Relaxed surfaces of W3C2B (P-6m2)

Miller indices refer to the conventional cell with roughly a = 2.9 Å, c = 8.7 Å. A slab's termination, or an adsorbate's site, needn't be the most stable one. Unless it was free, the lattice is the bulk crystal's, which may come from another functional.

A (10-10) slab (5 B, 10 C and 15 W atoms), relaxed in r2SCAN with the first 12 atoms held:
30
Lattice="2.9281 0 0 0 8.6701 0 0 0 25.7287" pbc="T T F"
C 0 1.411 10.751
B 0 4.335 10.751
C 0 7.259 10.751
W 0 0 12.442
W 0 2.846 12.442
W 0 5.824 12.442
C 1.464 1.411 13.287
B 1.464 4.335 13.287
C 1.464 7.259 13.287
W 1.464 0 14.978
W 1.464 2.846 14.978
W 1.464 5.824 14.978
W 0 2.787 7.449
W 0 5.883 7.449
W 0 0 7.454
B 1.464 4.335 8.032
C 1.464 1.388 8.241
C 1.464 7.282 8.241
W 1.464 0 9.927
W 1.464 2.814 9.89
W 1.464 5.856 9.89
C 0 1.426 15.824
C 0 7.245 15.824
B 0 4.335 15.87
B 1.464 4.335 16.821
W 0 0 17.526
W 0 2.698 17.533
W 0 5.972 17.533
C 1.464 1.421 18.17
C 1.464 7.249 18.17

A (11-20) slab (8 B, 16 C and 24 W atoms), relaxed in r2SCAN:
48
Lattice="5.0717 0 0 0 8.6701 0 0 0 24.9885" pbc="T T F"
W 0.158 0 7.495
C 1.63 1.449 7.534
W 0.107 2.741 7.48
W 0.107 5.929 7.48
C 1.63 7.221 7.534
B 0.901 4.335 8.727
B 4.198 4.335 8.728
W 2.576 0 8.824
C 4.262 1.419 8.818
W 2.555 2.793 8.824
W 2.555 5.877 8.824
C 4.262 7.251 8.818
W 0.045 0 10.321
C 1.744 1.407 10.312
W 0.017 2.824 10.32
B 1.719 4.335 10.282
W 0.017 5.846 10.32
C 1.744 7.263 10.312
W 2.585 0 11.758
C 4.266 1.415 11.771
W 2.569 2.85 11.753
B 4.254 4.335 11.761
W 2.569 5.82 11.753
C 4.266 7.256 11.771
W 0.049 0 13.23
C 1.73 1.415 13.218
W 0.033 2.85 13.236
B 1.718 4.335 13.227
W 0.033 5.82 13.236
C 1.73 7.256 13.218
W 2.581 0 14.668
C 4.28 1.407 14.677
W 2.553 2.824 14.668
B 4.255 4.335 14.707
W 2.553 5.846 14.668
C 4.28 7.263 14.677
W 0.04 0 16.165
C 1.726 1.419 16.171
W 0.02 2.793 16.164
W 0.02 5.877 16.164
C 1.726 7.251 16.171
B 1.662 4.335 16.26
B 3.437 4.335 16.261
W 2.694 0 17.493
C 4.166 1.449 17.454
W 2.642 2.741 17.509
W 2.642 5.929 17.509
C 4.166 7.221 17.454

A (10-11) slab (5 B, 10 C and 15 W atoms), relaxed in r2SCAN with the first 12 atoms held:
30
Lattice="2.9281 0 0 1.4641 9.0333 0 0 0 26.5254" pbc="T T F"
B 2.928 3.212 11.033
W 1.464 7.61 11.439
C 2.928 6.018 11.854
W 2.928 1.308 12.238
C 2.928 8.727 12.646
W 2.928 4.166 13.074
B 1.464 2.5 13.467
W 2.928 6.898 13.873
C 1.464 5.306 14.288
W 1.464 0.596 14.672
C 1.464 8.015 15.08
W 1.464 3.454 15.507
W 2.928 2.452 7.522
C 1.465 1.066 7.879
W 2.929 5.533 8.29
B 1.464 3.904 8.456
W 2.928 8.311 9.013
C 1.464 6.743 9.368
W 1.464 2.006 9.821
C 2.928 0.357 10.23
W 1.465 4.894 10.626
B 2.928 1.775 16.003
W 1.464 6.169 16.248
C 2.928 4.605 16.715
B 1.464 1.513 16.938
W 1.464 8.77 17.042
C 2.928 7.273 17.453
W 2.928 2.974 18.026
W 2.928 5.574 18.644
C 1.464 4.14 18.968

A (21-30) slab (11 B, 22 C and 33 W atoms), relaxed in r2SCAN with the first 24 atoms held:
66
Lattice="7.7472 0 0 0 8.6701 0 0 0 24.6441" pbc="T T F"
C 1.107 1.411 10.565
B 1.107 4.335 10.565
C 1.107 7.259 10.565
W 4.427 0 11.204
W 4.427 2.846 11.204
W 4.427 5.824 11.204
C 6.087 1.411 11.523
B 6.087 4.335 11.523
C 6.087 7.259 11.523
W 1.66 0 12.162
W 1.66 2.846 12.162
W 1.66 5.824 12.162
C 3.32 1.411 12.482
B 3.32 4.335 12.482
C 3.32 7.259 12.482
W 6.64 0 13.121
W 6.64 2.846 13.121
W 6.64 5.824 13.121
C 0.553 1.411 13.44
B 0.553 4.335 13.44
C 0.553 7.259 13.44
W 3.874 0 14.079
W 3.874 2.846 14.079
W 3.874 5.824 14.079
W 0.068 0 7.535
W 7.715 2.751 7.48
W 7.715 5.919 7.48
C 1.48 1.464 7.822
C 1.48 7.206 7.822
W 5.022 0 8.434
W 4.998 2.804 8.408
W 4.998 5.867 8.408
B 6.559 4.335 8.636
C 6.612 1.425 8.678
C 6.612 7.245 8.678
B 0.575 4.335 8.863
W 2.209 0 9.258
W 2.188 2.797 9.263
W 2.188 5.873 9.263
B 3.835 4.335 9.466
C 3.881 1.405 9.599
C 3.881 7.265 9.599
W 7.196 0 10.269
W 7.175 2.821 10.266
W 7.175 5.849 10.266
C 5.539 1.418 14.394
B 5.534 4.335 14.447
C 5.539 7.252 14.394
B 7.247 4.335 14.825
W 1.109 0 15.056
W 1.101 2.798 15.065
W 1.101 5.872 15.065
C 2.776 1.429 15.381
C 2.776 7.241 15.381
B 2.706 4.335 15.484
B 4.458 4.335 15.865
W 6.151 0 16.011
W 6.106 2.706 15.97
W 6.106 5.964 15.97
C 7.72 1.454 16.152
C 7.72 7.216 16.152
W 3.452 0 16.867
W 3.463 2.738 16.895
W 3.463 5.933 16.895
C 4.924 1.412 17.106
C 4.924 7.258 17.106
